Relaxed surfaces of BaZn2Sb2 (Pnma)

Miller indices refer to the conventional cell with roughly a = 10.5 Å, b = 4.5 Å, c = 11.5 Å. A slab's termination, or an adsorbate's site, needn't be the most stable one. Unless it was free, the lattice is the bulk crystal's, which may come from another functional.

A (101) slab (8 Ba, 16 Sb and 16 Zn atoms), relaxed in PBEsol:
40
Lattice="4.4825 0 0 0 15.4929 0 0 0 32.2068" pbc="T T F"
Sb 3.362 10.027 9.202
Zn 1.121 11.345 9.21
Ba 1.121 4.103 9.372
Sb 3.362 1.638 9.586
Zn 1.121 0.488 10.179
Sb 1.121 13.466 10.89
Sb 3.362 5.955 11.123
Zn 3.362 11.879 11.171
Ba 1.121 8.801 11.716
Zn 3.362 3.26 11.819
Zn 1.121 5.382 12.61
Ba 3.362 15.38 12.925
Sb 1.121 2.679 13.22
Zn 1.121 12.28 13.355
Sb 3.362 10.852 13.773
Sb 1.121 7.017 14.682
Zn 3.362 8.408 14.737
Sb 1.121 14.122 15.266
Zn 1.121 1.386 15.543
Ba 3.362 4.526 15.525
Ba 1.121 10.967 16.682
Zn 3.362 14.107 16.664
Sb 3.362 1.371 16.941
Zn 1.121 7.085 17.47
Sb 3.362 8.476 17.525
Sb 1.121 4.641 18.434
Zn 3.362 3.213 18.852
Sb 3.362 12.814 18.987
Ba 1.121 0.113 19.281
Zn 3.362 10.111 19.597
Zn 1.121 12.233 20.388
Ba 3.362 6.692 20.49
Zn 1.121 3.614 21.036
Sb 1.121 9.538 21.084
Sb 3.362 2.027 21.317
Zn 3.362 15.005 22.028
Sb 1.121 13.855 22.621
Ba 3.362 11.389 22.835
Zn 3.362 4.148 22.997
Sb 1.121 5.465 23.005

A (001) slab (4 Ba, 8 Sb and 8 Zn atoms), relaxed in PBEsol:
20
Lattice="4.4825 0 0 0 10.3638 0 0 0 26.5221" pbc="T T F"
Sb 1.121 8.88 7.779
Zn 1.121 6.362 8.416
Zn 3.362 9.269 8.989
Sb 3.362 5.14 9.151
Ba 1.121 2.465 9.605
Sb 3.362 0.227 11.335
Ba 1.121 7.75 11.379
Zn 3.362 4.692 11.754
Zn 1.121 0.958 12.703
Sb 1.121 3.658 12.788
Sb 3.362 6.706 13.734
Zn 3.362 9.406 13.819
Zn 1.121 5.672 14.768
Ba 3.362 2.614 15.143
Sb 1.121 10.137 15.187
Ba 3.362 7.899 16.917
Sb 1.121 5.224 17.371
Zn 1.121 1.095 17.533
Zn 3.362 4.002 18.106
Sb 3.362 1.483 18.743

A (102) slab (12 Ba, 24 Sb and 24 Zn atoms), relaxed in PBEsol:
60
Lattice="4.4825 0 0 0 23.712 0 0 0 32.0296" pbc="T T F"
Ba 1.121 1.448 8.492
Ba 1.121 6.563 9.157
Sb 3.362 3.834 9.413
Sb 3.362 22.885 9.375
Sb 3.362 9.029 9.728
Zn 1.121 10.324 9.691
Zn 1.121 15.346 10.253
Zn 1.121 21.924 10.264
Sb 1.121 12.76 10.497
Zn 3.362 1.443 10.955
Zn 1.121 3.882 11.049
Sb 3.362 16.179 11.159
Zn 3.362 13.372 11.802
Sb 1.121 19.867 11.813
Zn 3.362 7.567 11.952
Zn 3.362 18.561 12.25
Sb 1.121 1.559 12.411
Sb 1.121 6.174 12.41
Ba 1.121 10.583 13.148
Ba 3.362 22.404 13.084
Ba 1.121 15.899 13.951
Ba 3.362 4.152 14.066
Sb 3.362 13.033 14.496
Zn 1.121 19.782 14.493
Sb 3.362 8.443 14.599
Zn 1.121 1.069 15.008
Zn 1.121 7.104 15.028
Sb 3.362 18.46 15.159
Sb 1.121 22.131 15.733
Zn 3.362 10.721 16.003
Zn 1.121 12.991 16.027
Sb 3.362 1.581 16.297
Sb 1.121 5.252 16.871
Zn 3.362 16.608 17.002
Zn 3.362 22.643 17.022
Sb 1.121 15.269 17.43
Zn 3.362 3.93 17.536
Sb 1.121 10.679 17.533
Ba 1.121 19.56 17.964
Ba 3.362 7.813 18.079
Ba 1.121 1.308 18.946
Ba 3.362 13.129 18.882
Sb 3.362 17.538 19.62
Sb 3.362 22.153 19.619
Zn 1.121 5.151 19.78
Zn 1.121 16.145 20.078
Sb 3.362 3.845 20.216
Zn 1.121 10.34 20.227
Sb 1.121 7.533 20.871
Zn 3.362 19.83 20.981
Zn 1.121 22.269 21.074
Sb 3.362 10.952 21.533
Zn 3.362 1.788 21.765
Zn 3.362 8.366 21.776
Zn 3.362 13.388 22.338
Sb 1.121 14.683 22.301
Sb 1.121 19.878 22.617
Sb 1.121 0.827 22.654
Ba 3.362 17.149 22.872
Ba 3.362 22.264 23.537

A (201) slab (12 Ba, 24 Sb and 24 Zn atoms), relaxed in PBEsol with the first 25 atoms held:
60
Lattice="4.4825 0 0 0 25.2566 0 0 0 29.7059" pbc="T T F"
Zn 1.121 6.127 12.203
Ba 1.121 9.666 12.355
Zn 1.121 16.851 12.626
Sb 1.121 24.255 12.636
Zn 3.362 12.707 12.794
Sb 1.121 14.22 12.843
Ba 1.121 20.817 13.019
Sb 3.362 18.157 13.117
Zn 1.121 1.5 13.851
Zn 3.362 23.757 13.94
Sb 1.121 7.1 14.673
Ba 3.362 4.439 14.771
Sb 3.362 11.036 14.947
Zn 1.121 12.549 14.996
Sb 3.362 1.002 15.154
Zn 3.362 8.405 15.165
Ba 3.362 15.591 15.435
Zn 3.362 19.129 15.587
Sb 3.362 21.849 15.764
Sb 1.121 18.162 16.752
Zn 1.121 20.882 16.929
Ba 1.121 24.421 17.08
Zn 1.121 6.349 17.351
Sb 1.121 13.753 17.362
Zn 3.362 2.206 17.52
Sb 1.121 9.132 7.384
Sb 1.121 24.738 8.066
Sb 3.362 3.415 8.235
Zn 1.121 2.087 8.281
Zn 3.362 23.433 8.504
Ba 1.121 5.972 8.583
Zn 3.362 8.873 8.869
Zn 1.121 10.943 9.159
Sb 1.121 17.563 9.888
Sb 3.362 11.641 10.338
Ba 3.362 15.155 10.327
Zn 3.362 18.872 10.255
Sb 3.362 21.493 10.253
Zn 1.121 23.006 10.27
Ba 3.362 0.852 10.825
Zn 3.362 4.33 10.767
Sb 3.362 7.132 11.031
Sb 1.121 3.426 12.032
Ba 1.121 10.255 17.63
Sb 1.121 3.74 17.75
Sb 3.362 7.65 17.837
Zn 3.362 13.446 18.699
Zn 1.121 16.285 18.652
Ba 3.362 19.253 19.183
Zn 1.121 1.754 19.491
Sb 1.121 21.807 19.548
Zn 3.362 23.118 19.589
Sb 3.362 0.513 19.831
Ba 3.362 5.175 20.069
Sb 3.362 15.947 20.114
Zn 3.362 8.415 20.415
Sb 3.362 11.298 20.521
Zn 1.121 10.015 21.189
Ba 1.121 13.742 21.205
Sb 1.121 7.511 21.681

A (010) slab (12 Ba, 24 Sb and 24 Zn atoms), relaxed in PBEsol:
60
Lattice="10.3638 0 0 0 11.5161 0 0 0 27.0063" pbc="T T F"
Sb 9.153 0.563 7.658
Sb 3.971 5.195 7.658
Sb 10.036 7.423 7.856
Sb 4.854 9.851 7.856
Ba 2.583 2.025 8.045
Ba 7.765 3.733 8.045
Zn 6.608 0.227 8.053
Zn 1.427 5.531 8.053
Zn 5.444 7.341 8.165
Zn 0.262 9.933 8.165
Sb 5.506 1.847 9.989
Sb 0.324 3.911 9.989
Zn 9.83 1.365 10.087
Zn 4.648 4.393 10.087
Ba 2.635 7.879 10.142
Ba 7.817 9.395 10.142
Sb 6.775 6.176 10.164
Zn 9.473 6.366 10.221
Zn 4.292 10.908 10.221
Sb 1.594 11.099 10.164
Sb 8.812 0.416 12.334
Zn 6.164 0.524 12.273
Zn 0.982 5.234 12.273
Sb 3.63 5.342 12.334
Ba 2.541 2.054 12.396
Ba 7.723 3.704 12.396
Zn 5.751 7.127 12.411
Zn 0.569 10.147 12.411
Sb 10.098 7.641 12.5
Sb 4.916 9.633 12.5
Sb 5.448 1.883 14.506
Sb 0.266 3.875 14.506
Zn 9.795 1.369 14.595
Zn 4.613 4.389 14.595
Ba 2.641 7.812 14.61
Ba 7.823 9.462 14.61
Sb 6.733 6.174 14.672
Zn 9.382 6.282 14.733
Zn 4.2 10.992 14.733
Sb 1.552 11.1 14.672
Sb 8.77 0.418 16.842
Zn 6.072 0.608 16.785
Zn 0.89 5.15 16.785
Sb 3.588 5.341 16.842
Ba 2.547 2.121 16.864
Ba 7.729 3.637 16.864
Zn 5.715 7.123 16.919
Zn 0.533 10.152 16.919
Sb 10.04 7.605 17.017
Sb 4.858 9.669 17.017
Zn 10.102 1.583 18.842
Zn 4.92 4.175 18.842
Zn 8.937 5.985 18.953
Ba 2.599 7.783 18.961
Ba 7.781 9.491 18.961
Zn 3.755 11.289 18.953
Sb 5.51 1.665 19.15
Sb 0.328 4.093 19.15
Sb 6.393 6.321 19.348
Sb 1.211 10.953 19.348

A (011) slab (12 Ba, 24 Sb and 24 Zn atoms), relaxed in PBEsol:
60
Lattice="10.3638 0 0 0 12.3578 0 0 0 28.9191" pbc="T T F"
Ba 2.604 3.028 8.294
Ba 2.578 9.207 8.294
Sb 3.801 6.091 8.836
Sb 1.381 12.27 8.836
Zn 3.903 0.057 9.479
Zn 1.279 6.236 9.479
Sb 5.477 2.094 9.811
Sb 10.069 8.273 9.811
Zn 10.132 1.599 10.027
Zn 5.414 7.777 10.027
Sb 0.317 4.042 10.637
Sb 4.865 10.221 10.637
Zn 4.64 4.41 10.821
Zn 0.542 10.589 10.821
Sb 6.748 6.08 11.421
Sb 8.798 12.259 11.421
Zn 6.15 0.127 11.483
Zn 9.396 6.306 11.483
Ba 2.572 1.52 12.275
Ba 2.609 7.699 12.275
Ba 7.746 3.021 12.532
Ba 7.799 9.2 12.532
Zn 1.009 4.477 13.259
Sb 3.652 4.599 13.302
Zn 4.173 10.656 13.259
Sb 1.53 10.778 13.302
Zn 9.77 0.097 13.876
Zn 5.775 6.275 13.876
Sb 5.478 0.518 14.086
Sb 10.068 6.697 14.086
Sb 0.296 2.409 14.833
Sb 4.886 8.588 14.833
Zn 4.588 2.83 15.043
Zn 0.593 9.009 15.043
Sb 6.712 4.507 15.617
Sb 8.834 10.685 15.617
Zn 9.354 4.629 15.66
Zn 6.191 10.808 15.66
Ba 2.617 6.085 16.387
Ba 2.564 12.264 16.387
Ba 7.754 1.407 16.644
Ba 7.791 7.586 16.644
Zn 0.968 2.8 17.436
Zn 4.214 8.979 17.436
Sb 3.616 3.026 17.498
Sb 1.566 9.205 17.498
Zn 5.724 4.696 18.098
Zn 9.822 10.875 18.098
Sb 10.047 5.064 18.282
Sb 5.499 11.243 18.282
Zn 4.95 1.328 18.892
Zn 0.232 7.507 18.892
Sb 0.295 0.833 19.108
Sb 4.887 7.012 19.108
Zn 9.085 2.87 19.44
Zn 6.461 9.048 19.44
Sb 6.563 3.015 20.084
Sb 8.983 9.194 20.084
Ba 7.76 6.078 20.625
Ba 7.786 12.257 20.625

A (012) slab (12 Ba, 24 Sb and 24 Zn atoms), relaxed in PBEsol:
60
Lattice="10.3638 0 0 0 14.5943 0 0 0 27.406" pbc="T T F"
Sb 1.497 5.737 7.811
Ba 2.662 8.914 8.213
Zn 3.969 5.576 8.639
Sb 4.962 3.165 8.995
Zn 10.226 7.037 9.413
Sb 5.463 7.604 9.472
Zn 0.646 4.089 9.578
Sb 3.765 11.773 9.733
Ba 2.754 0.512 9.881
Zn 1.229 11.745 10.25
Sb 8.663 5.138 10.269
Zn 5.98 5.166 10.491
Ba 7.731 1.95 10.735
Sb 0.285 9.281 10.713
Zn 4.637 9.556 11.048
Sb 10.02 13.657 11.097
Zn 5.434 13.064 11.298
Zn 4.188 3.111 11.542
Ba 2.636 6.403 11.636
Sb 1.534 3.047 11.772
Sb 6.729 10.999 12.12
Zn 9.37 11.244 12.124
Ba 7.695 7.736 12.248
Sb 4.839 0.626 12.611
Zn 9.731 4.56 12.649
Zn 0.553 0.808 12.862
Sb 5.448 4.907 13.17
Zn 1.01 8.938 13.307
Ba 2.597 12.357 13.389
Sb 3.661 9.067 13.498
Sb 8.843 2.361 13.908
Ba 7.779 13.665 14.017
Zn 6.192 2.49 14.099
Sb 0.266 6.52 14.236
Zn 5.735 10.62 14.544
Zn 4.549 6.868 14.757
Sb 10.021 10.801 14.795
Ba 2.513 3.691 15.158
Zn 4.188 0.183 15.282
Sb 1.548 0.429 15.286
Sb 6.716 8.38 15.634
Ba 7.818 5.025 15.77
Zn 9.37 8.316 15.864
Zn 0.252 12.958 16.108
Sb 4.838 12.364 16.309
Zn 9.819 1.872 16.358
Sb 5.467 2.147 16.693
Ba 2.549 9.477 16.671
Zn 0.798 6.261 16.915
Sb 3.481 6.289 17.137
Zn 6.411 14.277 17.156
Ba 7.936 10.915 17.525
Sb 8.947 14.248 17.673
Zn 5.828 7.338 17.828
Sb 0.281 3.823 17.934
Zn 5.044 4.39 17.993
Sb 10.144 8.262 18.411
Zn 9.151 5.851 18.767
Ba 7.844 2.514 19.193
Sb 6.679 5.69 19.595
